Relaxed surfaces of Cs2TaHf11Te8 (Cmmm)

Miller indices refer to the conventional cell with roughly a = 10.4 Å, b = 10.4 Å, c = 11.6 Å. A slab's termination, or an adsorbate's site, needn't be the most stable one. Unless it was free, the lattice is the bulk crystal's, which may come from another functional.

A (001) slab with Hf11TaTe8 beyond the crystal's formula (2 Cs, 22 Hf, 2 Ta and 16 Te atoms), relaxed in r2SCAN+rVV10:
42
Lattice="7.3709 0 0 -0.003 7.3709 0 0 0 34.12" pbc="T T F"
Te 0 0 8.196
Te 3.685 0 8.19
Te -0.001 3.685 8.19
Te 3.684 3.685 8.222
Hf 1.821 1.821 9.549
Hf 5.549 1.821 9.546
Hf 1.819 5.55 9.546
Hf 5.547 5.55 9.549
Ta 0 0 11.201
Hf 3.685 0 11.203
Hf -0.001 3.685 11.203
Hf 3.684 3.685 11.202
Hf 1.818 1.819 12.808
Hf 5.551 1.819 12.836
Hf 1.817 5.552 12.836
Hf 5.55 5.552 12.808
Te 0 0 14.223
Te 3.685 0 14.22
Te -0.001 3.685 14.22
Te 3.684 3.685 14.186
Cs 1.861 1.861 17.06
Cs 5.507 5.509 17.06
Te 0 0 19.897
Te 3.685 0 19.9
Te -0.001 3.685 19.9
Te 3.684 3.685 19.934
Hf 1.818 1.819 21.312
Hf 5.551 1.819 21.284
Hf 1.817 5.552 21.284
Hf 5.55 5.552 21.312
Ta 0 0 22.919
Hf 3.685 0 22.917
Hf -0.001 3.685 22.917
Hf 3.684 3.685 22.918
Hf 1.821 1.821 24.57
Hf 5.549 1.821 24.574
Hf 1.819 5.55 24.574
Hf 5.547 5.55 24.57
Te 0 0 25.924
Te 3.685 0 25.93
Te -0.001 3.685 25.93
Te 3.684 3.685 25.898

A (001) slab with Hf11TaTe8 beyond the crystal's formula (6 Cs, 44 Hf, 4 Ta and 32 Te atoms), relaxed in r2SCAN+rVV10:
86
Lattice="7.3709 0 0 0.006 14.7419 0 0 0 39.7886" pbc="T T F"
Cs 1.862 5.507 8.378
Te 7.367 3.681 11.032
Te 3.688 7.373 11.028
Te 7.369 7.373 11.029
Te 7.374 11.056 11.027
Te 3.688 14.738 11.025
Te 7.376 14.737 11.031
Te 3.686 3.682 11.063
Te 3.687 11.056 11.056
Hf 1.82 1.813 12.399
Hf 5.548 1.806 12.4
Hf 5.55 5.551 12.404
Hf 1.823 9.194 12.397
Hf 5.55 9.2 12.398
Hf 1.826 12.918 12.396
Hf 5.551 12.919 12.393
Hf 1.821 5.55 12.455
Hf 3.695 3.672 14.043
Hf 7.361 3.675 14.044
Hf 3.692 7.379 14.043
Ta 7.368 7.378 14.042
Hf 3.689 11.052 14.041
Hf 7.372 11.057 14.043
Hf 3.689 14.739 14.044
Ta 7.373 14.738 14.041
Hf 1.82 5.55 15.645
Hf 1.824 12.922 15.648
Hf 1.818 1.815 15.679
Hf 5.549 1.815 15.654
Hf 5.551 5.551 15.679
Hf 1.822 9.188 15.679
Hf 5.553 9.188 15.651
Hf 5.553 12.922 15.679
Te 3.685 3.683 17.027
Te 3.687 11.055 17.026
Te 7.37 3.683 17.06
Te 3.687 7.37 17.062
Te 7.372 7.37 17.064
Te 7.374 11.056 17.059
Te 3.689 14.739 17.063
Te 7.376 14.738 17.064
Cs 5.51 1.861 19.895
Cs 1.864 5.509 19.891
Cs 5.513 9.233 19.898
Cs 1.866 12.881 19.893
Te 0.001 0.004 22.724
Te 3.688 0.002 22.726
Te 0.003 3.686 22.73
Te 0.005 7.372 22.724
Te 3.69 7.372 22.727
Te 0.007 11.059 22.728
Te 3.69 3.687 22.762
Te 3.692 11.059 22.762
Hf 1.824 1.82 24.11
Hf 5.553 1.82 24.141
Hf 1.824 5.554 24.137
Hf 5.555 5.553 24.109
Hf 1.826 9.191 24.11
Hf 5.556 9.192 24.144
Hf 1.828 12.927 24.134
Hf 5.559 12.927 24.11
Ta 0.004 0.004 25.748
Hf 3.688 0.003 25.745
Hf 0.005 3.685 25.746
Hf 3.688 3.69 25.747
Ta 0.009 7.364 25.746
Hf 3.685 7.363 25.745
Hf 0.016 11.067 25.744
Hf 3.682 11.07 25.746
Hf 5.556 9.192 27.333
Hf 1.826 1.823 27.396
Hf 5.551 1.824 27.393
Hf 1.827 5.542 27.391
Hf 5.554 5.548 27.391
Hf 1.827 9.191 27.385
Hf 1.829 12.936 27.389
Hf 5.557 12.929 27.39
Te 3.69 3.686 28.732
Te 3.691 11.06 28.726
Te 0.001 0.005 28.757
Te 3.688 0.003 28.764
Te 0.003 3.686 28.762
Te 0.008 7.369 28.76
Te 3.689 7.369 28.761
Te 0.01 11.061 28.757
Cs 5.515 9.235 31.411

A (001) slab (2 Cs, 11 Hf, 1 Ta and 8 Te atoms), relaxed in r2SCAN+rVV10:
22
Lattice="7.3709 0 0 -0.003 7.3709 0 0 0 28.0843" pbc="T T F"
Cs 1.866 1.866 8.387
Te 7.367 3.688 11.02
Te 3.685 7.368 11.02
Te 7.365 7.368 11.012
Te 3.685 3.687 11.058
Hf 5.552 1.818 12.403
Hf 1.816 5.553 12.403
Hf 5.55 5.552 12.405
Hf 1.817 1.818 12.45
Ta 0 0 14.042
Hf 3.685 0 14.042
Hf -0.001 3.685 14.042
Hf 3.684 3.685 14.042
Hf 5.551 5.553 15.634
Hf 1.818 1.818 15.679
Hf 5.552 1.818 15.681
Hf 1.816 5.553 15.681
Te 3.683 3.684 17.026
Te 0.003 0.003 17.072
Te 3.683 0.003 17.064
Te 0.001 3.683 17.064
Cs 5.502 5.505 19.697
